Relaxed structures: I4/mmm Na4OI2(001) on I41/amd ZrSiO4(110)

4 cells of Na4OI2(001) on 3 of ZrSiO4(110), with [100] along [1-10]; the film is strained by +1.5% and −2.4% in the plane and +0.5% along its normal. The learned potential PET-MAD placed the film on the substrate, for up to three pairs of terminations. DFT then relaxed up to 6 Å on each side of the interface, with the rest of the substrate held and the rest of the film rigid, and the same atoms of each slab alone.

The interface (24 I, 48 Na, 108 O, 24 Si and 24 Zr atoms), relaxed in r2SCAN+rVV10:
228
Lattice="-7.8639 5.0422 0 -0.9175 -10.0844 0 0 0 56" pbc="T T F"
O -2.27 -8.991 7.399
O -1.866 -6.146 7.385
O -4.586 -3.949 7.399
O -4.182 -1.104 7.385
O -6.901 1.093 7.399
O -6.497 3.938 7.385
Si -2.075 -7.565 8.187
Si -4.39 -2.522 8.187
Si -6.706 2.52 8.187
Zr -6.01 -5.044 8.43
Zr -0.462 -5.044 8.43
Zr -2.777 -0.002 8.43
O -3.428 -7.848 9.13
O -0.733 -7.268 9.144
O -5.744 -2.806 9.13
O -3.048 -2.226 9.144
O -8.059 2.237 9.13
O -5.364 2.816 9.144
O -4.563 -5.456 9.839
O -7.46 -4.624 9.83
O -1.912 -4.624 9.83
O -6.878 -0.414 9.839
O -1.33 -0.414 9.839
O -4.227 0.418 9.83
Si -3.234 -5.042 10.687
Zr -7.165 -2.52 10.659
Zr -1.617 -2.52 10.659
Si -5.55 0.001 10.687
Si -0.001 0.001 10.687
Zr -3.932 2.522 10.659
O -1.053 -8.723 11.547
O -3.094 -6.405 11.542
O -3.369 -3.68 11.547
O -5.409 -1.363 11.542
O -5.684 1.362 11.547
O -7.724 3.679 11.542
O -5.868 -6.407 12.141
O -6.145 -3.678 12.139
O -0.597 -3.678 12.139
O -8.183 -1.365 12.141
O -2.635 -1.365 12.141
O -2.912 1.364 12.139
Zr -2.075 -7.563 13.007
Si -6.007 -5.042 13.007
Si -0.459 -5.042 13.007
Zr -4.391 -2.521 13.007
Si -2.774 0 13.007
Zr -6.706 2.521 13.007
O -7.311 -5.481 13.868
O -1.763 -5.481 13.868
O -4.703 -4.604 13.868
O -4.078 -0.438 13.868
O -7.018 0.438 13.868
O -1.47 0.438 13.868
O -3.545 -7.125 14.481
O -8.469 -2.959 14.481
O -2.921 -2.96 14.481
O -5.861 -2.083 14.481
O -0.312 -2.083 14.481
O -5.236 2.083 14.481
Zr -3.233 -5.042 15.342
Si -7.165 -2.521 15.342
Si -1.616 -2.521 15.342
Zr -5.548 0 15.342
Zr 0 0 15.342
Si -3.932 2.521 15.342
O -4.995 -6.195 16.204
O -7.019 -3.889 16.204
O -1.471 -3.889 16.204
O -7.311 -1.153 16.204
O -1.762 -1.153 16.204
O -3.786 1.153 16.204
O -1.929 -8.932 16.816
O -2.221 -6.195 16.816
O -4.245 -3.889 16.816
O -4.537 -1.153 16.816
O -6.56 1.153 16.816
O -6.852 3.889 16.816
Si -2.075 -7.563 17.678
Zr -6.007 -5.042 17.678
Zr -0.459 -5.042 17.678
Si -4.391 -2.521 17.678
Zr -2.774 0 17.678
Si -6.706 2.521 17.678
O -3.38 -8.002 18.539
O -0.771 -7.125 18.539
O -5.695 -2.959 18.539
O -3.086 -2.083 18.539
O -8.01 2.083 18.539
O -5.402 2.959 18.539
O -4.537 -5.481 19.152
O -7.477 -4.604 19.152
O -1.929 -4.604 19.152
O -6.853 -0.438 19.152
O -1.304 -0.438 19.152
O -4.244 0.438 19.152
Si -3.233 -5.042 20.013
Zr -7.165 -2.521 20.013
Zr -1.616 -2.521 20.013
Si -5.548 0 20.013
Si 0 0 20.013
Zr -3.932 2.521 20.013
O -1.054 -8.715 20.877
O -3.087 -6.403 20.884
O -3.378 -3.68 20.883
O -5.413 -1.368 20.879
O -5.695 1.363 20.879
O -7.722 3.678 20.879
O -5.857 -6.407 21.477
O -6.139 -3.689 21.486
O -0.606 -3.681 21.485
O -8.193 -1.353 21.487
O -2.629 -1.364 21.466
O -2.93 1.369 21.469
Si -5.993 -5.051 22.345
Si -2.78 0.002 22.312
Zr -6.71 2.518 22.349
Zr -2.063 -7.549 22.357
Si -0.469 -5.036 22.355
Zr -4.401 -2.534 22.361
O -1.45 0.445 23.147
O -7.325 -5.471 23.185
O -1.776 -5.443 23.239
O -4.684 -4.641 23.227
O -4.1 -0.441 23.163
O -7.003 0.416 23.203
O -3.502 -7.225 23.843
O -2.958 -2.855 23.84
O -5.27 2.204 23.836
O -8.491 -2.805 23.88
O -5.832 -2.238 23.89
O -0.281 -2.219 23.856
Zr -5.527 0.01 24.587
Zr -0.02 -0.006 24.558
Zr -3.236 -5.051 24.671
Si -1.639 -2.488 24.781
Si -3.921 2.501 24.76
Si -7.163 -2.53 24.861
O -1.508 -1.031 25.511
O -4.032 1.06 25.516
O -4.693 -6.213 25.639
O -7.439 -3.951 25.666
O -1.842 -3.841 25.687
O -6.88 -1.127 25.698
I -6.78 2.391 27.527
I -1.613 -6.556 27.75
I -5.134 -3.809 27.99
Na -4.653 -7.059 28.081
Na -8.348 -4.484 28.137
Na -2.032 -3.286 28.101
Na -6.234 -0.831 28.131
I -2.926 -0.171 28.283
Na -3.352 -5.179 30.338
Na -2.617 -8.324 30.359
O -4.603 -7.052 30.383
Na -6.513 -5.804 30.404
O -8.451 -4.551 30.38
O -2.082 -3.319 30.393
Na -4.098 -2.038 30.392
Na -0.945 -1.373 30.389
O -6.143 -0.755 30.389
Na -8.049 0.492 30.431
Na -4.856 1.103 30.374
Na -7.269 -2.668 30.457
Na -4.567 -7.07 32.657
Na -8.499 -4.549 32.657
Na -2.142 -3.289 32.657
Na -6.074 -0.768 32.657
I -1.389 -6.44 32.805
I -5.321 -3.919 32.805
I -2.896 -0.137 32.805
I -6.828 2.384 32.805
I -4.567 -7.07 35.89
I -8.499 -4.549 35.89
I -2.142 -3.289 35.89
I -6.074 -0.768 35.89
Na -1.389 -6.44 36.038
Na -5.321 -3.919 36.038
Na -2.896 -0.137 36.038
Na -6.828 2.384 36.038
Na -2.601 -8.331 38.305
O -1.389 -6.44 38.305
Na -6.533 -5.81 38.305
Na -3.355 -5.179 38.305
O -5.321 -3.919 38.305
Na -7.287 -2.658 38.305
Na -4.108 -2.028 38.305
Na -0.93 -1.398 38.305
O -2.896 -0.137 38.305
Na -8.04 0.493 38.305
Na -4.862 1.123 38.305
O -6.828 2.384 38.305
Na -1.389 -6.44 40.572
Na -5.321 -3.919 40.572
Na -2.896 -0.137 40.572
Na -6.828 2.384 40.572
I -4.567 -7.07 40.72
I -8.499 -4.549 40.72
I -2.142 -3.289 40.72
I -6.074 -0.768 40.72
I -1.389 -6.44 43.804
I -5.321 -3.919 43.804
I -2.896 -0.137 43.804
I -6.828 2.384 43.804
Na -4.567 -7.07 43.953
Na -8.499 -4.549 43.953
Na -2.142 -3.289 43.953
Na -6.074 -0.768 43.953
Na -2.603 -8.338 46.21
O -4.562 -7.069 46.203
Na -6.535 -5.817 46.21
Na -3.349 -5.178 46.209
O -8.494 -4.548 46.203
O -2.137 -3.288 46.203
Na -7.281 -2.657 46.209
Na -4.11 -2.035 46.21
Na -0.924 -1.396 46.209
O -6.069 -0.767 46.203
Na -8.042 0.486 46.21
Na -4.856 1.125 46.209
Na -4.566 -7.074 48.442
Na -8.498 -4.553 48.442
Na -2.141 -3.292 48.442
Na -6.073 -0.771 48.442
I -1.389 -6.44 48.644
I -5.321 -3.919 48.644
I -2.896 -0.138 48.644
I -6.828 2.384 48.644

The strained slab of I4/mmm Na4OI2(001) alone (24 I, 48 Na and 12 O atoms), relaxed in r2SCAN+rVV10:
84
Lattice="-7.8639 5.0422 0 -0.9175 -10.0844 0 0 0 34.56" pbc="T T F"
I -1.428 -6.434 6.94
I -5.36 -3.913 6.94
I -2.935 -0.131 6.94
I -6.867 2.39 6.94
Na -4.606 -7.066 7.143
Na -8.538 -4.545 7.143
Na -2.181 -3.284 7.143
Na -6.113 -0.763 7.143
Na -2.641 -8.326 9.376
O -4.605 -7.063 9.383
Na -6.573 -5.805 9.376
Na -3.394 -5.171 9.38
O -8.537 -4.542 9.383
O -2.18 -3.281 9.383
Na -7.326 -2.65 9.38
Na -4.148 -2.023 9.376
Na -0.969 -1.389 9.38
O -6.112 -0.76 9.383
Na -8.08 0.498 9.376
Na -4.901 1.132 9.38
Na -4.607 -7.064 11.634
Na -8.539 -4.542 11.634
Na -2.182 -3.282 11.634
Na -6.114 -0.761 11.634
I -1.428 -6.433 11.782
I -5.36 -3.912 11.782
I -2.936 -0.13 11.782
I -6.867 2.391 11.782
I -4.607 -7.064 14.866
I -8.539 -4.542 14.866
I -2.182 -3.282 14.866
I -6.114 -0.761 14.866
Na -1.428 -6.433 15.015
Na -5.36 -3.912 15.015
Na -2.936 -0.13 15.015
Na -6.867 2.391 15.015
Na -2.641 -8.324 17.281
O -1.428 -6.433 17.281
Na -6.573 -5.803 17.281
Na -3.394 -5.173 17.281
O -5.36 -3.912 17.281
Na -7.326 -2.651 17.281
Na -4.148 -2.021 17.281
Na -0.969 -1.391 17.281
O -2.936 -0.13 17.281
Na -8.08 0.5 17.281
Na -4.901 1.13 17.281
O -6.867 2.391 17.281
Na -1.428 -6.433 19.548
Na -5.36 -3.912 19.548
Na -2.936 -0.13 19.548
Na -6.867 2.391 19.548
I -4.607 -7.064 19.696
I -8.539 -4.542 19.696
I -2.182 -3.282 19.696
I -6.114 -0.761 19.696
I -1.428 -6.433 22.781
I -5.36 -3.912 22.781
I -2.936 -0.13 22.781
I -6.867 2.391 22.781
Na -4.607 -7.064 22.929
Na -8.539 -4.542 22.929
Na -2.182 -3.282 22.929
Na -6.114 -0.761 22.929
Na -2.642 -8.331 25.186
O -4.601 -7.062 25.18
Na -6.574 -5.81 25.186
Na -3.389 -5.171 25.185
O -8.533 -4.541 25.18
O -2.177 -3.281 25.18
Na -7.321 -2.65 25.185
Na -4.149 -2.028 25.186
Na -0.964 -1.389 25.185
O -6.109 -0.76 25.18
Na -8.081 0.493 25.186
Na -4.896 1.132 25.185
Na -4.605 -7.067 27.419
Na -8.537 -4.546 27.419
Na -2.181 -3.285 27.419
Na -6.112 -0.764 27.419
I -1.428 -6.434 27.62
I -5.36 -3.912 27.62
I -2.936 -0.131 27.62
I -6.867 2.39 27.62
